Relaxed structures from a DFT study of interstitial W at the Frank partial of interstitial type in Si (Fd-3m)

They can include metastable forms and reference structures, such as a clean host or a free molecule. Learned potentials proposed many of the starting structures, and made any amorphous part.

The defect in the dipole's cell (Si624W, charge -1, net moment 1 μB), relaxed in r2SCAN:
625
Lattice="20.0514 -20.3168 -0.0005 20.2121 20.3168 -0.0013 0 0 15.3992" pbc="T T T"
Si 25.351 -12.403 0.015
Si 25.364 -10.062 0.044
Si 18.637 -9.76 0.021
Si 14.107 -9.148 0.012
Si 20.887 -9.018 0.033
Si 14.132 -6.757 0.045
Si 23.336 5.905 0.049
Si 25.569 6.776 0.031
Si 18.806 9.016 0.028
Si 25.592 9.171 -0.001
Si 21.056 9.765 0.01
Si 14.328 10.042 0.041
Si 14.342 12.382 0.005
Si 27.649 -9.539 0.078
Si 27.648 -7.164 0.08
Si 20.91 -6.667 0.063
Si 29.926 -6.63 0.055
Si 23.187 -5.987 0.073
Si 16.366 -5.891 0.063
Si 29.964 -4.267 0.068
Si 23.223 -3.612 0.097
Si 16.382 -3.512 0.108
Si 25.504 -2.916 0.106
Si 11.802 -2.802 0.12
Si 18.659 -2.738 0.108
Si 21.042 2.745 0.103
Si 27.867 2.85 0.07
Si 23.32 3.524 0.089
Si 16.456 3.602 0.122
Si 16.501 5.977 0.083
Si 9.777 6.559 0.119
Si 18.781 6.665 0.062
Si 12.042 7.139 0.103
Si 12.041 9.52 0.078
Si 25.415 -0.492 0.178
Si 18.712 -0.366 0.167
Si 27.611 0.334 0.2
Si 20.985 0.373 0.152
Si 14.168 2.895 0.154
Si 9.757 4.163 0.171
Si 14.178 0.476 0.268
Si 11.917 -0.291 0.423
Si 8.297 -1.337 1.482
Si 6.009 -1.136 1.613
Si 29.014 -0.913 1.643
Si 31.288 1.433 1.628
Si 5.951 1.125 1.67
Si 19.73 -19.149 1.783
Si 6.395 -4.767 1.848
Si 33.408 -4.776 1.849
Si 8.511 -3.631 1.847
Si 35.704 -1.928 1.835
Si 33.581 1.138 1.752
Si 3.841 1.954 1.761
Si 37.793 1.979 1.779
Si 22.137 16.003 1.843
Si 22.073 18.346 1.753
Si 19.923 19.156 1.783
Si 24.113 -16.063 1.881
Si 17.548 -15.994 1.867
Si 19.744 -15.206 1.876
Si 26.439 -13.254 1.94
Si 13.076 -13.166 1.889
Si 19.741 -12.876 1.91
Si 15.26 -12.209 1.905
Si 21.976 -12.154 1.923
Si 15.267 -9.854 1.934
Si 10.804 -9.556 1.902
Si 17.497 -9.01 1.949
Si 10.862 -7.183 1.893
Si 35.671 -4.245 1.862
Si 28.843 -3.262 1.912
Si 33.544 -1.127 1.867
Si 31.199 3.742 1.861
Si 6.359 4.738 1.902
Si 33.317 4.832 1.864
Si 28.836 7.224 1.901
Si 22.205 9.026 1.938
Si 28.892 9.598 1.898
Si 24.434 9.882 1.92
Si 17.712 12.15 1.915
Si 24.443 12.241 1.888
Si 19.947 12.879 1.897
Si 13.259 13.228 1.931
Si 26.625 13.224 1.872
Si 19.944 15.212 1.861
Si 28.739 -10.444 2.011
Si 21.996 -9.822 1.956
Si 24.269 -9.204 1.971
Si 30.999 -7.497 2.002
Si 24.283 -6.848 1.995
Si 17.516 -6.649 1.984
Si 26.556 -6.245 2.003
Si 12.977 -6.015 1.974
Si 19.777 -5.882 1.994
Si 26.581 -3.856 2.017
Si 12.972 -3.583 2.034
Si 19.811 -3.519 2.028
Si 22.098 -2.796 2.033
Si 15.23 -2.729 2.041
Si 24.479 2.741 2.02
Si 17.601 2.798 2.049
Si 19.89 3.526 2.026
Si 26.741 3.596 2.017
Si 19.923 5.89 1.99
Si 26.729 6.035 1.961
Si 13.11 6.204 2.031
Si 22.186 6.663 1.971
Si 15.392 6.822 2.006
Si 8.693 7.494 2.029
Si 15.416 9.184 1.972
Si 17.691 9.814 1.951
Si 10.955 10.439 2.009
Si 22.121 -0.42 2.085
Si 24.382 0.347 2.116
Si 17.575 0.423 2.103
Si 10.791 3.156 2.13
Si 13.071 3.799 2.07
Si 15.309 -0.336 2.165
Si 10.875 0.72 2.425
Si 8.824 -0.066 3.344
Si 5.026 -1.928 3.559
Si 7.148 1.595 3.59
Si 34.638 1.961 3.644
Si 20.749 -18.344 3.709
Si 2.869 -1.161 3.667
Si 36.811 -1.142 3.708
Si 30.785 0.476 3.675
Si 2.835 1.152 3.683
Si 36.791 1.175 3.696
Si 18.903 18.354 3.708
Si 20.824 -16.001 3.795
Si 23.042 -15.264 3.809
Si 16.459 -15.217 3.797
Si 23.073 -12.951 3.845
Si 16.422 -12.893 3.828
Si 18.637 -12.094 3.838
Si 11.954 -10.207 3.83
Si 9.713 -6.532 3.809
Si 5.189 -4.217 3.763
Si 9.735 -4.145 3.794
Si 32.383 -3.967 3.791
Si 32.271 -1.627 3.793
Si 7.441 3.881 3.823
Si 29.992 4.209 3.823
Si 34.497 4.256 3.79
Si 29.994 6.588 3.821
Si 32.121 7.752 3.819
Si 25.592 9.174 3.848
Si 27.746 10.254 3.822
Si 21.06 12.107 3.826
Si 27.796 12.616 3.801
Si 23.273 12.915 3.81
Si 16.622 12.954 3.838
Si 23.234 15.238 3.773
Si 16.659 15.268 3.803
Si 18.87 16.009 3.785
Si 25.355 -12.394 3.866
Si 25.371 -10.05 3.895
Si 18.643 -9.753 3.872
Si 27.659 -9.518 3.931
Si 14.112 -9.144 3.863
Si 20.892 -9.011 3.884
Si 27.635 -7.132 3.937
Si 14.133 -6.755 3.896
Si 20.919 -6.659 3.915
Si 29.897 -6.533 3.929
Si 23.198 -5.977 3.924
Si 16.368 -5.889 3.913
Si 30.068 -4.129 3.889
Si 23.252 -3.599 3.948
W 29.57 -1.54 3.895
Si 27.964 2.789 3.923
Si 23.324 3.524 3.937
Si 23.338 5.905 3.898
Si 16.501 5.977 3.934
Si 18.78 6.666 3.912
Si 25.571 6.781 3.878
Si 18.806 9.017 3.878
Si 12.041 9.519 3.929
Si 21.056 9.766 3.86
Si 14.327 10.047 3.896
Si 14.345 12.389 3.864
Si 16.384 -3.511 3.958
Si 25.545 -2.899 3.956
Si 11.802 -2.804 3.969
Si 18.662 -2.737 3.958
Si 25.592 -0.478 4.015
Si 18.715 -0.366 4.019
Si 20.991 0.372 4.006
Si 21.046 2.744 3.952
Si 14.168 2.895 4.004
Si 16.456 3.602 3.972
Si 9.755 4.164 4.021
Si 9.776 6.559 3.97
Si 12.042 7.138 3.952
Si 27.911 0.225 4.082
Si 14.177 0.476 4.119
Si 11.915 -0.291 4.273
Si 8.292 -1.337 5.331
Si 6.004 -1.136 5.462
Si 5.943 1.125 5.52
Si 19.737 -19.147 5.632
Si 35.802 -1.938 5.628
Si 33.676 -1.118 5.587
Si 33.774 1.15 5.59
Si 31.532 1.532 5.612
Si 3.831 1.953 5.611
Si 37.804 1.984 5.63
Si 22.072 18.348 5.601
Si 19.921 19.157 5.628
Si 24.112 -16.064 5.731
Si 17.552 -15.989 5.717
Si 19.748 -15.202 5.725
Si 13.091 -13.148 5.747
Si 10.862 -7.182 5.745
Si 6.394 -4.767 5.698
Si 35.656 -4.246 5.732
Si 8.51 -3.631 5.696
Si 33.339 4.857 5.735
Si 28.893 9.602 5.749
Si 24.443 12.242 5.738
Si 19.947 12.88 5.748
Si 26.625 13.223 5.722
Si 19.945 15.212 5.713
Si 22.138 16.005 5.693
Si 26.439 -13.253 5.79
Si 19.747 -12.871 5.76
Si 15.272 -12.197 5.76
Si 21.982 -12.147 5.773
Si 15.273 -9.845 5.787
Si 22.004 -9.812 5.806
Si 10.806 -9.556 5.754
Si 24.279 -9.188 5.822
Si 17.502 -9.004 5.801
Si 30.999 -7.483 5.843
Si 24.299 -6.827 5.848
Si 17.52 -6.644 5.834
Si 12.978 -6.015 5.824
Si 19.782 -5.877 5.844
Si 33.377 -4.758 5.772
Si 26.758 3.588 5.832
Si 31.22 3.801 5.764
Si 6.357 4.738 5.751
Si 19.924 5.89 5.839
Si 26.737 6.031 5.796
Si 22.188 6.663 5.82
Si 28.837 7.229 5.751
Si 22.206 9.026 5.787
Si 15.415 9.184 5.823
Si 17.691 9.815 5.801
Si 24.435 9.883 5.77
Si 10.954 10.448 5.847
Si 17.712 12.151 5.767
Si 13.259 13.24 5.792
Si 28.74 -10.441 5.86
Si 26.573 -6.208 5.869
Si 26.585 -3.806 5.896
Si 12.972 -3.583 5.884
Si 19.819 -3.514 5.876
Si 28.825 -3.114 5.911
Si 22.109 -2.793 5.878
Si 15.23 -2.729 5.891
Si 22.163 -0.418 5.916
Si 24.443 0.344 5.931
Si 24.496 2.738 5.855
Si 17.603 2.797 5.898
Si 19.892 3.526 5.873
Si 13.07 3.798 5.919
Si 13.109 6.204 5.88
Si 15.391 6.822 5.856
Si 8.693 7.496 5.879
Si 15.309 -0.336 6.014
Si 17.576 0.422 5.951
Si 10.79 3.155 5.979
Si 29.088 -0.776 6.284
Si 10.87 0.719 6.275
Si 8.818 -0.066 7.193
Si 5.024 -1.926 7.409
Si 30.953 0.144 7.389
Si 7.142 1.595 7.439
Si 2.866 -1.161 7.518
Si 2.829 1.153 7.538
Si 34.712 1.958 7.528
Si 20.741 -18.345 7.568
Si 20.822 -16.001 7.647
Si 5.189 -4.215 7.613
Si 9.735 -4.144 7.644
Si 32.575 -1.564 7.559
Si 36.818 -1.142 7.557
Si 36.848 1.173 7.572
Si 23.234 15.24 7.623
Si 18.873 16.009 7.639
Si 18.907 18.354 7.559
Si 23.041 -15.266 7.659
Si 16.47 -15.214 7.652
Si 23.073 -12.951 7.696
Si 16.429 -12.891 7.682
Si 25.354 -12.395 7.716
Si 18.642 -12.092 7.691
Si 11.951 -10.209 7.684
Si 25.37 -10.052 7.744
Si 18.646 -9.751 7.723
Si 14.11 -9.145 7.715
Si 20.895 -9.008 7.735
Si 14.133 -6.755 7.747
Si 9.712 -6.532 7.66
Si 32.253 -3.86 7.656
Si 7.441 3.88 7.672
Si 29.955 4.223 7.689
Si 34.517 4.251 7.651
Si 23.341 5.902 7.744
Si 29.975 6.599 7.683
Si 25.575 6.773 7.721
Si 32.114 7.748 7.673
Si 18.806 9.017 7.727
Si 25.594 9.168 7.694
Si 21.055 9.766 7.709
Si 14.327 10.045 7.747
Si 27.746 10.252 7.675
Si 21.06 12.108 7.675
Si 14.341 12.386 7.717
Si 27.795 12.615 7.652
Si 23.273 12.917 7.659
Si 16.619 12.955 7.689
Si 16.661 15.27 7.661
Si 27.656 -9.522 7.781
Si 27.657 -7.14 7.785
Si 20.92 -6.657 7.766
Si 29.925 -6.562 7.784
Si 23.198 -5.971 7.776
Si 16.368 -5.889 7.763
Si 29.939 -4.169 7.758
Si 23.236 -3.594 7.809
Si 16.386 -3.51 7.807
Si 25.517 -2.891 7.823
Si 11.802 -2.804 7.818
Si 18.664 -2.736 7.806
Si 21.01 0.371 7.838
Si 21.051 2.744 7.795
Si 27.91 2.839 7.781
Si 23.332 3.52 7.777
Si 16.455 3.602 7.819
Si 16.501 5.977 7.782
Si 9.776 6.559 7.818
Si 18.78 6.666 7.76
Si 12.04 7.142 7.799
Si 12.039 9.525 7.774
Si 25.555 -0.469 7.886
Si 18.727 -0.366 7.86
Si 14.168 2.893 7.852
Si 9.755 4.163 7.87
Si 27.831 0.317 7.965
Si 14.174 0.475 7.966
Si 11.914 -0.292 8.121
Si 8.286 -1.337 9.182
Si 5.997 -1.136 9.315
Si 31.447 1.403 9.33
Si 5.941 1.125 9.371
Si 33.72 1.161 9.425
Si 19.743 -19.148 9.504
Si 6.395 -4.765 9.546
Si 8.51 -3.63 9.546
Si 35.859 -1.947 9.504
Si 33.761 -1.102 9.485
Si 3.829 1.952 9.464
Si 37.813 1.983 9.516
Si 22.14 16.005 9.546
Si 22.071 18.347 9.455
Si 19.921 19.156 9.485
Si 24.111 -16.065 9.581
Si 17.556 -15.989 9.574
Si 19.751 -15.202 9.579
Si 26.438 -13.255 9.639
Si 13.076 -13.183 9.594
Si 19.749 -12.87 9.612
Si 15.259 -12.215 9.609
Si 21.985 -12.145 9.624
Si 15.267 -9.858 9.637
Si 10.804 -9.555 9.607
Si 10.863 -7.181 9.596
Si 33.329 -4.733 9.583
Si 35.627 -4.249 9.576
Si 31.193 3.698 9.582
Si 6.356 4.736 9.601
Si 33.31 4.81 9.58
Si 28.828 7.234 9.614
Si 22.205 9.025 9.635
Si 28.89 9.605 9.606
Si 24.434 9.882 9.616
Si 17.712 12.15 9.616
Si 24.442 12.242 9.586
Si 19.947 12.88 9.598
Si 26.623 13.226 9.572
Si 13.253 13.256 9.634
Si 19.947 15.212 9.566
Si 28.739 -10.446 9.708
Si 22.007 -9.809 9.656
Si 24.283 -9.184 9.671
Si 17.496 -9.011 9.65
Si 31.001 -7.503 9.697
Si 24.307 -6.821 9.695
Si 17.515 -6.65 9.684
Si 26.589 -6.204 9.711
Si 12.977 -6.014 9.675
Si 19.777 -5.881 9.694
Si 26.63 -3.795 9.728
Si 12.971 -3.583 9.733
Si 19.808 -3.517 9.73
Si 28.911 -3.157 9.732
Si 22.093 -2.792 9.734
Si 15.229 -2.728 9.739
Si 24.476 2.74 9.713
Si 17.602 2.797 9.744
Si 19.891 3.525 9.717
Si 26.729 3.606 9.698
Si 19.924 5.889 9.685
Si 26.724 6.042 9.657
Si 13.111 6.202 9.725
Si 22.187 6.662 9.665
Si 15.392 6.819 9.705
Si 8.692 7.492 9.728
Si 15.417 9.181 9.672
Si 17.692 9.814 9.65
Si 10.956 10.436 9.703
Si 22.138 -0.417 9.771
Si 24.41 0.343 9.792
Si 17.575 0.422 9.791
Si 10.791 3.154 9.828
Si 13.071 3.797 9.767
Si 15.309 -0.335 9.859
Si 28.847 -0.71 10
Si 10.874 0.718 10.123
Si 8.823 -0.067 11.041
Si 30.831 0.072 11.13
Si 5.016 -1.927 11.264
Si 7.147 1.594 11.287
Si 20.748 -18.347 11.432
Si 32.519 -1.583 11.375
Si 2.856 -1.163 11.378
Si 36.839 -1.142 11.433
Si 2.834 1.151 11.396
Si 36.786 1.172 11.429
Si 34.627 1.944 11.39
Si 18.923 18.354 11.427
Si 20.825 -16.003 11.499
Si 23.042 -15.266 11.51
Si 16.457 -15.223 11.503
Si 23.073 -12.953 11.546
Si 16.42 -12.9 11.531
Si 18.635 -12.097 11.54
Si 11.95 -10.219 11.531
Si 9.712 -6.528 11.509
Si 5.192 -4.216 11.464
Si 9.736 -4.142 11.493
Si 32.249 -3.881 11.509
Si 7.441 3.879 11.521
Si 29.955 4.175 11.519
Si 34.498 4.241 11.502
Si 29.982 6.565 11.524
Si 32.11 7.735 11.519
Si 25.589 9.178 11.545
Si 27.74 10.261 11.524
Si 21.059 12.107 11.526
Si 27.794 12.622 11.502
Si 23.274 12.914 11.51
Si 16.62 12.954 11.539
Si 23.239 15.238 11.473
Si 16.648 15.269 11.502
Si 18.864 16.009 11.485
Si 25.353 -12.397 11.565
Si 25.369 -10.055 11.593
Si 18.641 -9.756 11.572
Si 27.655 -9.529 11.629
Si 14.107 -9.151 11.563
Si 20.891 -9.012 11.584
Si 27.653 -7.148 11.631
Si 14.13 -6.759 11.596
Si 20.918 -6.661 11.614
Si 29.917 -6.57 11.629
Si 23.197 -5.977 11.624
Si 16.363 -5.892 11.612
Si 29.932 -4.172 11.641
Si 21.037 2.745 11.647
Si 27.891 2.819 11.63
Si 23.313 3.524 11.629
Si 23.332 5.905 11.595
Si 16.502 5.974 11.632
Si 18.782 6.664 11.61
Si 25.561 6.786 11.573
Si 12.044 7.129 11.647
Si 18.807 9.016 11.577
Si 12.043 9.506 11.619
Si 21.057 9.765 11.559
Si 14.326 10.048 11.592
Si 14.342 12.393 11.557
Si 23.241 -3.601 11.651
Si 16.378 -3.513 11.657
Si 25.529 -2.896 11.662
Si 11.803 -2.802 11.668
Si 18.652 -2.738 11.656
Si 18.706 -0.367 11.707
Si 20.976 0.373 11.684
Si 14.169 2.896 11.702
Si 16.458 3.6 11.669
Si 9.755 4.161 11.719
Si 9.777 6.555 11.667
Si 25.51 -0.476 11.751
Si 27.769 0.293 11.841
Si 14.179 0.477 11.815
Si 11.918 -0.29 11.97
Si 8.294 -1.337 13.029
Si 6.005 -1.136 13.161
Si 5.952 1.125 13.221
Si 31.279 1.294 13.196
Si 35.811 -1.942 13.349
Si 33.695 -1.116 13.322
Si 33.588 1.143 13.278
Si 3.842 1.952 13.314
Si 22.061 18.347 13.319
Si 19.722 -19.15 13.353
Si 24.113 -16.065 13.431
Si 17.552 -15.995 13.421
Si 19.747 -15.205 13.427
Si 13.062 -13.202 13.443
Si 10.862 -7.182 13.442
Si 6.395 -4.765 13.398
Si 33.335 -4.746 13.434
Si 35.628 -4.25 13.423
Si 8.512 -3.63 13.396
Si 37.783 1.976 13.361
Si 31.165 3.629 13.426
Si 33.283 4.783 13.427
Si 28.826 7.228 13.445
Si 28.889 9.601 13.445
Si 24.443 12.241 13.438
Si 19.946 12.88 13.448
Si 26.624 13.226 13.423
Si 19.95 15.212 13.408
Si 22.141 16.004 13.392
Si 19.907 19.155 13.361
Si 26.438 -13.258 13.489
Si 19.745 -12.874 13.46
Si 15.247 -12.226 13.457
Si 21.981 -12.149 13.473
Si 15.261 -9.866 13.485
Si 22.003 -9.814 13.505
Si 10.802 -9.555 13.45
Si 24.279 -9.191 13.52
Si 17.491 -9.017 13.499
Si 31.007 -7.534 13.527
Si 24.301 -6.828 13.545
Si 17.51 -6.655 13.532
Si 12.976 -6.014 13.523
Si 19.772 -5.886 13.541
Si 26.711 3.616 13.535
Si 6.357 4.735 13.45
Si 19.923 5.889 13.539
Si 26.716 6.047 13.498
Si 22.186 6.663 13.52
Si 22.205 9.025 13.487
Si 15.417 9.181 13.517
Si 17.692 9.814 13.5
Si 24.434 9.882 13.471
Si 10.959 10.415 13.542
Si 17.711 12.15 13.467
Si 13.254 13.244 13.48
Si 28.738 -10.453 13.557
Si 26.584 -6.218 13.559
Si 26.619 -3.811 13.577
Si 12.971 -3.583 13.583
Si 19.803 -3.523 13.574
Si 28.906 -3.185 13.609
Si 22.087 -2.797 13.575
Si 15.228 -2.728 13.59
Si 22.093 -0.42 13.613
Si 24.342 0.341 13.631
Si 17.575 0.422 13.648
Si 24.459 2.739 13.56
Si 17.601 2.797 13.598
Si 19.89 3.525 13.573
Si 13.072 3.798 13.619
Si 13.111 6.204 13.58
Si 15.393 6.819 13.553
Si 8.691 7.488 13.577
Si 15.309 -0.335 13.713
Si 10.792 3.155 13.679
Si 28.76 -0.725 13.844
Si 10.877 0.719 13.973
Si 8.826 -0.068 14.891
Si 5.031 -1.928 15.11
Si 30.724 -0.044 15.121
Si 7.153 1.595 15.139
Si 32.498 -1.602 15.247
Si 2.876 -1.161 15.222
Si 2.839 1.152 15.238
Si 34.57 1.926 15.226
Si 20.753 -18.346 15.267
Si 20.823 -16.003 15.347
Si 16.454 -15.228 15.346
Si 5.19 -4.216 15.314
Si 9.736 -4.144 15.344
Si 36.755 -1.147 15.305
Si 36.742 1.168 15.268
Si 34.496 4.23 15.338
Si 23.235 15.238 15.323
Si 16.67 15.27 15.338
Si 18.877 16.011 15.328
Si 18.863 18.357 15.288
Si 23.041 -15.268 15.359
Si 23.07 -12.955 15.395
Si 16.415 -12.904 15.376
Si 18.631 -12.101 15.387
Si 11.949 -10.212 15.376
Si 9.712 -6.531 15.358
Si 32.265 -3.905 15.364
Si 7.443 3.881 15.372
Si 29.946 4.196 15.351
Si 29.976 6.581 15.361
Si 32.107 7.744 15.364
Si 27.745 10.253 15.372
Si 21.06 12.107 15.375
Si 27.796 12.615 15.351
Si 23.274 12.915 15.359
Si 16.619 12.955 15.389
